Relaxed structures: I41/amd LuPO4(110) on Fm-3m SrS(100)

4 cells of LuPO4(110) on 6 of SrS(100), with [001] along [001]; the film is strained by +1.9% and −4.7% in the plane and +2.8% along its normal. The learned potential PET-MAD placed the film on the substrate, for up to three pairs of terminations. DFT then relaxed up to 6 Å on each side of the interface, with the rest of the substrate held and the rest of the film rigid, and the same atoms of each slab alone.

The interface (32 Lu, 128 O, 32 P, 36 S and 36 Sr atoms), relaxed in r2SCAN+rVV10:
264
Lattice="4.2603 4.2603 0 -12.7808 12.7808 0 0 0 50.4" pbc="T T F"
S 0.004 0.003 6.948
S -4.257 4.264 6.948
S 0.004 4.264 6.948
S -8.517 8.524 6.948
S -4.257 8.524 6.948
S -8.517 12.784 6.948
Sr -2.126 2.133 6.994
Sr 2.134 2.133 6.994
Sr -6.387 6.393 6.994
Sr -2.126 6.393 6.994
Sr -10.647 10.653 6.994
Sr -6.387 10.653 6.994
Sr 0.005 0.004 9.936
Sr -4.255 4.264 9.936
Sr 0.005 4.264 9.936
Sr -8.516 8.524 9.936
Sr -4.255 8.524 9.936
Sr -8.516 12.785 9.936
S -2.127 2.134 9.951
S 2.133 2.134 9.951
S -6.387 6.395 9.951
S -2.127 6.395 9.951
S -10.648 10.655 9.951
S -6.387 10.655 9.951
S 0 0 12.958
Sr -2.13 2.13 12.958
Sr 2.13 2.13 12.958
S -4.26 4.26 12.958
S 0 4.26 12.958
Sr -6.39 6.39 12.958
Sr -2.13 6.39 12.958
S -8.521 8.521 12.958
S -4.26 8.521 12.958
Sr -10.651 10.651 12.958
Sr -6.39 10.651 12.958
S -8.521 12.781 12.958
Sr 0 0 15.97
S -2.13 2.13 15.97
S 2.13 2.13 15.97
Sr -4.26 4.26 15.97
Sr 0 4.26 15.97
S -6.39 6.39 15.97
S -2.13 6.39 15.97
Sr -8.521 8.521 15.97
Sr -4.26 8.521 15.97
S -10.651 10.651 15.97
S -6.39 10.651 15.97
Sr -8.521 12.781 15.97
Sr -6.389 6.391 18.901
S -4.257 8.52 18.901
Sr -2.017 2.214 19.042
S -4.126 4.335 18.956
S 0.088 4.36 19
Sr -2.027 6.499 18.971
Sr -6.493 10.542 18.967
S -8.611 12.678 18.997
S -4.393 12.703 18.951
Sr -6.504 14.823 19.04
Sr 2.129 2.128 19.118
S 4.259 4.258 19.118
S -6.386 6.394 21.733
Sr -4.259 8.525 21.785
Sr -4.082 4.59 21.942
Sr -4.436 12.451 21.934
Sr 0.16 4.562 21.971
S -6.6 10.248 22.038
Sr -8.682 12.47 21.968
S -1.919 6.798 22.063
S -10.652 14.905 22.176
S -1.916 2.508 22.295
S -6.606 14.524 22.287
Sr -8.522 17.034 22.333
O -4.746 5.246 24.295
O -3.8 11.77 24.292
O 0.374 4.497 24.379
O -8.911 12.524 24.377
O 2.974 4.769 24.556
O -11.511 12.249 24.558
O -2.229 5.597 24.774
O -6.316 11.407 24.776
Lu -0.611 2.625 25.272
P 1.621 4.695 25.254
P -3.642 5.619 25.309
Lu -1.578 7.752 25.31
Lu -6.961 9.255 25.319
P -4.902 11.391 25.307
P -10.157 12.322 25.254
Lu -7.929 14.395 25.276
O -3.711 7.095 25.889
O -4.825 9.915 25.888
O 1.608 6.072 26.015
O -10.143 10.943 26.013
O 1.457 3.459 26.178
O -9.993 13.556 26.181
O -3.934 4.518 26.365
O -4.608 12.492 26.363
O -6.264 7.67 26.752
O -2.273 9.342 26.753
O 0.068 1.285 26.885
O -1.193 3.969 26.905
O -7.344 13.043 26.903
O -8.605 15.731 26.887
O -1.012 6.567 26.977
O -7.525 10.445 26.982
Lu -4.268 8.506 27.625
P -2.139 10.636 27.607
Lu -10.659 14.899 27.739
P -8.529 17.029 27.716
P -1.082 5.243 27.763
Lu 1.051 7.365 27.767
Lu -9.59 9.649 27.767
P -7.457 11.772 27.764
O -5.113 6.461 28.463
O -3.426 10.553 28.462
O 2.969 4.15 28.564
O -2.334 5.153 28.639
O 0.229 5.343 28.564
O -8.769 11.672 28.562
O -6.206 11.863 28.641
O -11.509 12.867 28.566
O -1.825 2.535 29.332
O 0.738 2.741 29.325
O -2.881 7.88 29.294
O -0.314 8.059 29.34
O -8.225 8.957 29.343
O -5.658 9.135 29.291
O -9.276 14.275 29.328
O -6.714 14.481 29.329
P -0.541 2.649 30.168
Lu 1.589 4.78 30.166
Lu -3.737 5.845 30.166
P -1.606 7.974 30.168
P -6.931 9.039 30.168
Lu -4.802 11.17 30.166
Lu -10.127 12.235 30.166
P -7.996 14.365 30.168
O -0.644 1.375 31.018
O -0.435 3.921 31.022
O -1.709 6.7 31.018
O -7.035 7.765 31.018
O -1.5 9.246 31.022
O -6.825 10.311 31.022
O -8.1 13.09 31.018
O -7.89 15.637 31.022
O 2.229 3.389 31.751
O -3.096 4.454 31.751
O 0.953 6.168 31.755
O -4.372 7.233 31.755
O -4.162 9.779 31.751
O -9.487 10.844 31.751
O -5.437 12.558 31.755
O -10.763 13.623 31.755
Lu -1.073 5.313 32.606
P 1.056 7.443 32.605
P -4.269 8.508 32.605
Lu -2.138 10.638 32.606
Lu -7.463 11.703 32.606
P -5.334 13.833 32.605
P -10.66 14.898 32.605
Lu -8.528 17.029 32.606
O 0.849 2.006 33.456
O -1.938 3.298 33.463
O -0.216 7.331 33.456
O -5.542 8.396 33.456
O -3.003 8.623 33.463
O -8.328 9.688 33.463
O -6.607 13.721 33.456
O -9.393 15.013 33.463
O 0.317 4.667 34.191
O 2.857 4.896 34.185
O -5.008 5.733 34.191
O -2.469 5.961 34.185
O -6.073 11.058 34.191
O -3.534 11.287 34.185
O -11.398 12.123 34.191
O -8.859 12.351 34.185
Lu -0.542 2.649 35.041
P 1.589 4.779 35.042
P -3.736 5.844 35.042
Lu -1.607 7.975 35.041
Lu -6.932 9.04 35.041
P -4.801 11.169 35.042
P -10.126 12.235 35.042
Lu -7.997 14.365 35.041
O 1.486 3.505 35.893
O -3.839 4.57 35.893
O 1.696 6.051 35.896
O -3.63 7.116 35.896
O -4.904 9.895 35.893
O -10.23 10.96 35.893
O -4.695 12.441 35.896
O -10.02 13.506 35.896
O 0.099 1.258 36.625
O -1.177 4.038 36.63
O -0.966 6.584 36.625
O -6.292 7.649 36.625
O -2.242 9.363 36.63
O -7.567 10.428 36.63
O -7.357 12.974 36.625
O -8.632 15.753 36.63
P -1.074 5.313 37.479
Lu 1.057 7.443 37.48
Lu -4.268 8.508 37.48
P -2.139 10.638 37.479
P -7.465 11.703 37.479
Lu -5.333 13.833 37.48
Lu -10.659 14.899 37.48
P -8.53 17.029 37.479
O 2.971 4.162 38.322
O -2.354 5.227 38.322
O 0.203 5.397 38.326
O -5.123 6.462 38.326
O -3.42 10.553 38.322
O -8.745 11.618 38.322
O -6.188 11.787 38.326
O -11.513 12.853 38.326
O -1.819 2.554 39.1
O 0.739 2.743 39.103
O -2.884 7.879 39.1
O -0.326 8.068 39.103
O -8.209 8.944 39.1
O -5.651 9.133 39.103
O -9.274 14.27 39.1
O -6.716 14.458 39.103
P -0.541 2.648 39.941
P -1.606 7.974 39.941
P -6.931 9.039 39.941
P -7.996 14.364 39.941
Lu 1.588 4.781 39.976
Lu -3.737 5.846 39.976
Lu -4.802 11.171 39.976
Lu -10.128 12.236 39.976
O -0.613 1.357 40.773
O -0.473 3.941 40.771
O -1.678 6.682 40.773
O -7.004 7.747 40.773
O -1.538 9.267 40.771
O -6.864 10.332 40.771
O -8.069 13.073 40.773
O -7.929 15.657 40.771
O 2.125 3.423 41.639
O -3.201 4.488 41.639
O 1.045 6.145 41.625
O -4.28 7.21 41.625
O -4.266 9.813 41.639
O -9.591 10.878 41.639
O -5.345 12.535 41.625
O -10.67 13.6 41.625
Lu -1.073 5.312 42.343
Lu -2.138 10.637 42.343
Lu -7.463 11.702 42.343
Lu -8.528 17.028 42.343
P 1.055 7.442 42.533
P -4.27 8.507 42.533
P -5.335 13.832 42.533
P -10.66 14.898 42.533
O 0.838 1.853 43.324
O -1.917 3.434 43.318
O -0.228 7.178 43.324
O -5.553 8.243 43.324
O -2.982 8.759 43.318
O -8.307 9.825 43.318
O -6.618 13.569 43.324
O -9.373 15.15 43.318

The strained slab of I41/amd LuPO4(110) alone (32 Lu, 128 O and 32 P atoms), relaxed in r2SCAN+rVV10:
192
Lattice="4.2603 4.2603 0 -12.7808 12.7808 0 0 0 33.6" pbc="T T F"
O 0.304 4.508 7.372
O 2.873 5.048 7.373
O -5.021 5.573 7.372
O -2.453 6.114 7.373
O -6.087 10.898 7.372
O -3.518 11.439 7.373
O -11.412 11.963 7.372
O -8.843 12.504 7.373
P 1.588 4.779 8.161
P -3.737 5.844 8.161
P -4.803 11.169 8.161
P -10.128 12.234 8.161
Lu -0.542 2.649 8.344
Lu -1.608 7.974 8.344
Lu -6.933 9.039 8.344
Lu -7.998 14.364 8.344
O 1.581 3.475 9.057
O -3.744 4.54 9.057
O 1.593 6.084 9.056
O -3.732 7.149 9.056
O -4.809 9.865 9.057
O -10.134 10.93 9.057
O -4.797 12.474 9.056
O -10.122 13.539 9.056
O 0.063 1.281 9.881
O -1.148 4.017 9.881
O -1.002 6.606 9.881
O -6.327 7.671 9.881
O -2.213 9.342 9.881
O -7.538 10.407 9.881
O -7.393 12.997 9.881
O -8.603 15.733 9.881
P -1.075 5.312 10.716
Lu 1.056 7.442 10.688
Lu -4.27 8.507 10.688
P -2.14 10.637 10.716
P -7.465 11.702 10.716
Lu -5.335 13.832 10.688
Lu -10.66 14.897 10.688
P -8.53 17.027 10.716
O 2.968 4.143 11.552
O -2.358 5.208 11.552
O 0.208 5.416 11.552
O -5.117 6.481 11.552
O -3.423 10.533 11.552
O -8.748 11.598 11.552
O -6.183 11.806 11.552
O -11.508 12.871 11.552
O -1.824 2.552 12.297
O 0.739 2.747 12.295
O -2.889 7.877 12.297
O -0.326 8.072 12.295
O -8.214 8.942 12.297
O -5.651 9.138 12.295
O -9.279 14.268 12.297
O -6.716 14.463 12.295
P -0.542 2.648 13.145
Lu 1.588 4.779 13.143
Lu -3.738 5.844 13.143
P -1.607 7.974 13.145
P -6.932 9.039 13.145
Lu -4.803 11.17 13.143
Lu -10.128 12.235 13.143
P -7.997 14.364 13.145
O -0.645 1.374 13.995
O -0.435 3.92 13.998
O -1.71 6.7 13.995
O -7.035 7.765 13.995
O -1.5 9.246 13.998
O -6.826 10.311 13.998
O -8.101 13.09 13.995
O -7.891 15.636 13.998
O 2.228 3.388 14.727
O -3.097 4.453 14.727
O 0.952 6.167 14.732
O -4.373 7.232 14.732
O -4.162 9.779 14.727
O -9.488 10.844 14.727
O -5.438 12.558 14.732
O -10.764 13.623 14.732
Lu -1.074 5.313 15.582
P 1.055 7.442 15.581
P -4.27 8.508 15.581
Lu -2.139 10.638 15.582
Lu -7.464 11.703 15.582
P -5.335 13.833 15.581
P -10.661 14.898 15.581
Lu -8.529 17.028 15.582
O 0.848 2.005 16.432
O -1.939 3.297 16.44
O -0.217 7.331 16.432
O -5.543 8.396 16.432
O -3.004 8.623 16.44
O -8.329 9.688 16.44
O -6.608 13.721 16.432
O -9.394 15.013 16.44
O 0.316 4.667 17.167
O 2.856 4.896 17.161
O -5.009 5.732 17.167
O -2.47 5.961 17.161
O -6.074 11.057 17.167
O -3.535 11.286 17.161
O -11.399 12.123 17.167
O -8.86 12.351 17.161
Lu -0.542 2.649 18.017
P 1.589 4.779 18.019
P -3.737 5.844 18.019
Lu -1.608 7.974 18.017
Lu -6.933 9.04 18.017
P -4.802 11.169 18.019
P -10.127 12.234 18.019
Lu -7.998 14.365 18.017
O 1.485 3.504 18.869
O -3.84 4.569 18.869
O 1.695 6.051 18.872
O -3.631 7.116 18.872
O -4.905 9.895 18.869
O -10.231 10.96 18.869
O -4.696 12.441 18.872
O -10.021 13.506 18.872
O 0.098 1.258 19.602
O -1.178 4.037 19.606
O -0.967 6.583 19.602
O -6.293 7.648 19.602
O -2.243 9.363 19.606
O -7.568 10.428 19.606
O -7.358 12.974 19.602
O -8.633 15.753 19.606
P -1.075 5.312 20.455
Lu 1.056 7.443 20.456
Lu -4.269 8.508 20.456
P -2.14 10.638 20.455
P -7.466 11.703 20.455
Lu -5.334 13.833 20.456
Lu -10.659 14.898 20.456
P -8.531 17.028 20.455
O 2.97 4.162 21.298
O -2.355 5.227 21.298
O 0.202 5.397 21.302
O -5.124 6.462 21.302
O -3.42 10.552 21.298
O -8.746 11.617 21.298
O -6.189 11.787 21.302
O -11.514 12.852 21.302
O -1.82 2.554 22.076
O 0.738 2.742 22.08
O -2.885 7.879 22.076
O -0.327 8.068 22.08
O -8.21 8.944 22.076
O -5.652 9.133 22.08
O -9.275 14.269 22.076
O -6.717 14.458 22.08
P -0.542 2.648 22.917
P -1.607 7.973 22.917
P -6.932 9.039 22.917
P -7.997 14.364 22.917
Lu 1.587 4.78 22.952
Lu -3.738 5.845 22.952
Lu -4.803 11.171 22.952
Lu -10.129 12.236 22.952
O -0.614 1.357 23.75
O -0.474 3.941 23.747
O -1.679 6.682 23.75
O -7.005 7.747 23.75
O -1.539 9.266 23.747
O -6.864 10.331 23.747
O -8.07 13.072 23.75
O -7.929 15.656 23.747
O 2.124 3.422 24.616
O -3.202 4.487 24.616
O 1.044 6.144 24.602
O -4.281 7.209 24.602
O -4.267 9.813 24.616
O -9.592 10.878 24.616
O -5.346 12.535 24.602
O -10.671 13.6 24.602
Lu -1.073 5.311 25.32
Lu -2.138 10.637 25.32
Lu -7.464 11.702 25.32
Lu -8.529 17.027 25.32
P 1.055 7.442 25.509
P -4.271 8.507 25.509
P -5.336 13.832 25.509
P -10.661 14.897 25.509
O 0.837 1.853 26.301
O -1.918 3.434 26.295
O -0.228 7.178 26.301
O -5.554 8.243 26.301
O -2.983 8.759 26.295
O -8.308 9.824 26.295
O -6.619 13.568 26.301
O -9.373 15.149 26.295
